Relaxed structures: I4/mcm Zr2Si(211) on Fm-3m Al(110)

3 cells of Zr2Si(211) on 12 of Al(110), with [01-1] along [1-1-4]; the film is strained by +0.2% and −0.4% in the plane and +0.1% along its normal. The learned potential PET-MAD placed the film on the substrate, for up to three pairs of terminations. DFT then relaxed up to 6 Å on each side of the interface, with the rest of the substrate held and the rest of the film rigid, and the same atoms of each slab alone.

The interface (108 Al, 30 Si and 60 Zr atoms), relaxed in r2SCAN+rVV10:
198
Lattice="2.8127 7.9555 0 -14.0635 7.9555 0 0 0 38.4" pbc="T T F"
Al 0 0.001 6.939
Al -5.626 3.978 6.939
Al -2.813 3.978 6.939
Al 0 3.978 6.939
Al -11.251 7.956 6.939
Al -8.438 7.956 6.939
Al -5.626 7.956 6.939
Al -2.813 7.956 6.939
Al 0 7.956 6.939
Al -11.251 11.934 6.939
Al -8.438 11.934 6.939
Al -5.626 11.934 6.939
Al -1.407 1.988 8.258
Al -9.845 5.965 8.258
Al -7.033 5.965 8.258
Al -4.22 5.965 8.258
Al -1.407 5.965 8.258
Al 1.405 5.965 8.258
Al -12.658 9.943 8.258
Al -9.845 9.943 8.258
Al -7.033 9.943 8.258
Al -4.22 9.943 8.258
Al -1.407 9.943 8.258
Al -9.845 13.921 8.258
Al 0.001 -0.001 9.73
Al -5.624 3.976 9.73
Al -2.812 3.976 9.73
Al 0.001 3.976 9.73
Al -11.25 7.954 9.73
Al -8.437 7.954 9.73
Al -5.624 7.954 9.73
Al -2.812 7.954 9.73
Al 0.001 7.954 9.73
Al -11.25 11.932 9.73
Al -8.437 11.932 9.73
Al -5.624 11.932 9.73
Al -1.405 1.987 11.1
Al -9.843 5.965 11.1
Al -7.031 5.965 11.1
Al -4.218 5.965 11.1
Al -1.405 5.965 11.1
Al 1.407 5.965 11.1
Al -12.656 9.943 11.1
Al -9.843 9.943 11.1
Al -7.031 9.943 11.1
Al -4.218 9.943 11.1
Al -1.405 9.943 11.1
Al -9.843 13.92 11.1
Al 0 0 12.54
Al -5.625 3.978 12.54
Al -2.813 3.978 12.54
Al 0 3.978 12.54
Al -11.251 7.955 12.54
Al -8.438 7.955 12.54
Al -5.625 7.955 12.54
Al -2.813 7.955 12.54
Al 0 7.955 12.54
Al -11.251 11.933 12.54
Al -8.438 11.933 12.54
Al -5.625 11.933 12.54
Al -1.384 1.983 13.941
Al 1.437 5.941 13.925
Al -9.863 5.98 13.922
Al -7.062 5.979 13.925
Al -1.412 5.959 13.857
Al -4.263 9.895 13.919
Al -6.992 9.961 13.912
Al -1.413 9.954 13.898
Al -4.237 5.925 14.019
Al -12.584 9.943 13.98
Al -9.837 9.979 14.012
Al -9.805 13.905 14.023
Al -5.902 3.988 15.272
Al 0.088 3.965 15.303
Al -2.872 7.894 15.343
Al -8.26 8.005 15.289
Al -0.058 7.995 15.327
Al -11.262 15.871 15.295
Al -2.702 3.882 15.384
Al -5.82 11.952 15.47
Al -11.271 8 15.601
Al -10.797 11.782 15.902
Al -5.715 7.232 16.046
Al -8.296 13.18 16.231
Al -8.063 10.508 16.326
Al -1.306 5.94 16.497
Al -1.56 10.142 16.537
Al 1.457 6 16.642
Al -4.378 9.664 16.6
Al -13.059 9.898 16.754
Al -4.479 4.988 17.211
Al -1.594 1.34 17.28
Al -9.38 7.022 17.379
Al -10.281 13.598 18.047
Al -5.842 11.158 18.143
Al -1.366 8.193 18.184
Al -7.062 8.529 18.321
Al -6.934 5.775 18.421
Al -2.619 3.36 18.507
Al -0.019 4.548 18.453
Al -4.576 7.42 18.495
Al -11.662 8.318 18.463
Al -9.39 9.816 18.488
Al -11.659 11.2 18.529
Al -2.417 5.905 18.775
Al 1.964 7.398 18.916
Al -2.914 10.452 18.867
Al -7.616 13.057 18.905
Zr 0.088 2.017 19.936
Si -0.306 6.756 20.133
Si -5.016 9.48 20.097
Si -9.691 12.049 20.098
Zr -4.585 4.801 20.209
Zr -9.224 7.436 20.21
Zr -0.358 9.54 20.587
Zr -7.533 10.398 20.64
Zr -5.022 12.237 20.622
Zr -9.742 14.816 20.634
Zr -12.252 12.989 20.706
Zr -2.869 7.796 20.765
Zr -6.227 7.183 21.032
Zr -10.924 9.774 21.039
Zr -1.514 4.457 21.064
Si 1.77 7.815 21.393
Si -2.903 10.507 21.415
Si -7.582 13.136 21.426
Si -13.068 8.838 22.528
Si -3.674 3.531 22.571
Si -8.355 6.192 22.584
Zr -0.391 6.845 22.848
Zr -5.081 9.519 22.834
Zr -9.772 12.152 22.829
Zr 0.979 3.62 23.132
Zr -3.707 6.286 23.139
Zr -8.396 8.942 23.118
Zr -1.562 1.796 23.28
Zr -6.243 4.465 23.3
Zr -10.939 7.111 23.298
Zr -11.409 14.458 23.645
Zr -2.028 9.16 23.658
Zr -6.715 11.805 23.652
Si -1.592 4.544 23.867
Si -6.279 7.212 23.86
Si -10.965 9.854 23.858
Si 0.49 5.551 25.155
Si -4.198 8.203 25.155
Si -8.886 10.855 25.155
Zr -3.747 3.577 25.394
Zr -8.435 6.229 25.394
Zr -13.123 8.881 25.394
Zr 0.452 8.309 25.73
Zr -4.236 10.961 25.73
Zr -8.923 13.613 25.73
Zr -2.093 6.453 25.873
Zr -6.781 9.105 25.873
Zr -11.469 11.757 25.873
Zr -0.705 3.229 26.208
Zr -5.393 5.881 26.208
Zr -10.081 8.533 26.208
Si -2.131 9.211 26.447
Si -6.819 11.863 26.447
Si -11.507 14.514 26.447
Si -2.872 2.263 27.733
Si -7.56 4.915 27.733
Si -12.247 7.567 27.733
Zr 0.408 5.578 28.008
Zr -4.28 8.23 28.008
Zr -8.968 10.882 28.008
Zr -2.924 5.019 28.349
Zr -7.612 7.671 28.349
Zr -12.3 10.323 28.349
Zr -0.769 0.508 28.469
Zr -5.457 3.16 28.469
Zr -10.145 5.812 28.469
Zr -1.26 7.874 28.771
Zr -5.947 10.526 28.771
Zr -10.635 13.178 28.771
Si -0.829 3.263 29.014
Si -5.517 5.914 29.014
Si -10.205 8.566 29.014
Si 1.295 4.289 30.394
Si -3.393 6.941 30.394
Si -8.08 9.593 30.394
Zr -2.986 2.281 30.53
Zr -7.673 4.933 30.53
Zr -12.361 7.584 30.53
Zr 1.206 6.999 30.888
Zr -3.482 9.651 30.888
Zr -8.17 12.303 30.888
Zr -1.337 5.153 30.979
Zr -6.025 7.804 30.979
Zr -10.713 10.456 30.979
Zr 0.035 1.975 31.246
Zr -4.653 4.627 31.246
Zr -9.341 7.279 31.246
Si -1.335 7.9 31.549
Si -6.023 10.552 31.549
Si -10.711 13.204 31.549

The strained slab of I4/mcm Zr2Si(211) alone (30 Si and 60 Zr atoms), relaxed in r2SCAN+rVV10:
90
Lattice="2.8127 7.9555 0 -14.0635 7.9555 0 0 0 25.6" pbc="T T F"
Si -0.382 6.814 7.033
Si -5.07 9.466 7.033
Si -9.758 12.118 7.033
Zr 0.208 2.161 7.356
Zr -4.48 4.813 7.356
Zr -9.167 7.465 7.356
Zr -0.329 9.6 7.592
Zr -5.016 12.252 7.592
Zr -9.704 14.904 7.592
Zr -2.893 7.722 7.689
Zr -7.581 10.373 7.689
Zr -12.269 13.025 7.689
Zr -1.505 4.489 8.081
Zr -6.192 7.141 8.081
Zr -10.88 9.793 8.081
Si 1.72 7.779 8.219
Si -2.967 10.431 8.219
Si -7.655 13.083 8.219
Si -3.645 3.499 9.598
Si -8.333 6.151 9.599
Si -13.021 8.803 9.598
Zr -0.388 6.84 9.827
Zr -5.076 9.492 9.828
Zr -9.764 12.144 9.827
Zr 0.983 3.608 10.138
Zr -3.705 6.26 10.138
Zr -8.393 8.911 10.138
Zr -1.54 1.752 10.257
Zr -6.228 4.403 10.258
Zr -10.915 7.055 10.257
Zr -2.052 9.136 10.593
Zr -6.74 11.788 10.593
Zr -11.428 14.44 10.593
Si -1.596 4.508 10.873
Si -6.284 7.16 10.873
Si -10.972 9.812 10.873
Si 0.489 5.518 12.154
Si -4.199 8.17 12.154
Si -8.887 10.822 12.154
Zr -3.748 3.544 12.392
Zr -8.436 6.196 12.392
Zr -13.124 8.848 12.392
Zr 0.451 8.276 12.728
Zr -4.236 10.928 12.728
Zr -8.924 13.579 12.728
Zr -2.094 6.42 12.871
Zr -6.782 9.072 12.871
Zr -11.47 11.724 12.871
Zr -0.706 3.196 13.206
Zr -5.394 5.848 13.206
Zr -10.082 8.5 13.206
Si -2.132 9.178 13.445
Si -6.82 11.829 13.445
Si -11.507 14.481 13.445
Si -2.873 2.23 14.731
Si -7.56 4.882 14.731
Si -12.248 7.534 14.731
Zr 0.407 5.545 15.006
Zr -4.281 8.197 15.006
Zr -8.969 10.849 15.006
Zr -2.925 4.986 15.347
Zr -7.613 7.638 15.347
Zr -12.301 10.29 15.347
Zr -0.77 0.475 15.467
Zr -5.458 3.127 15.467
Zr -10.146 5.779 15.467
Zr -1.26 7.841 15.769
Zr -5.948 10.493 15.769
Zr -10.636 13.145 15.769
Si -0.83 3.23 16.012
Si -5.518 5.881 16.012
Si -10.206 8.533 16.012
Si 1.294 4.256 17.392
Si -3.393 6.908 17.392
Si -8.081 9.56 17.392
Zr -2.986 2.248 17.529
Zr -7.674 4.899 17.529
Zr -12.362 7.551 17.529
Zr 1.205 6.966 17.886
Zr -3.483 9.618 17.886
Zr -8.171 12.27 17.886
Zr -1.338 5.12 17.977
Zr -6.026 7.771 17.977
Zr -10.714 10.423 17.977
Zr 0.034 1.942 18.244
Zr -4.654 4.594 18.244
Zr -9.342 7.246 18.244
Si -1.336 7.867 18.547
Si -6.024 10.519 18.547
Si -10.712 13.171 18.547
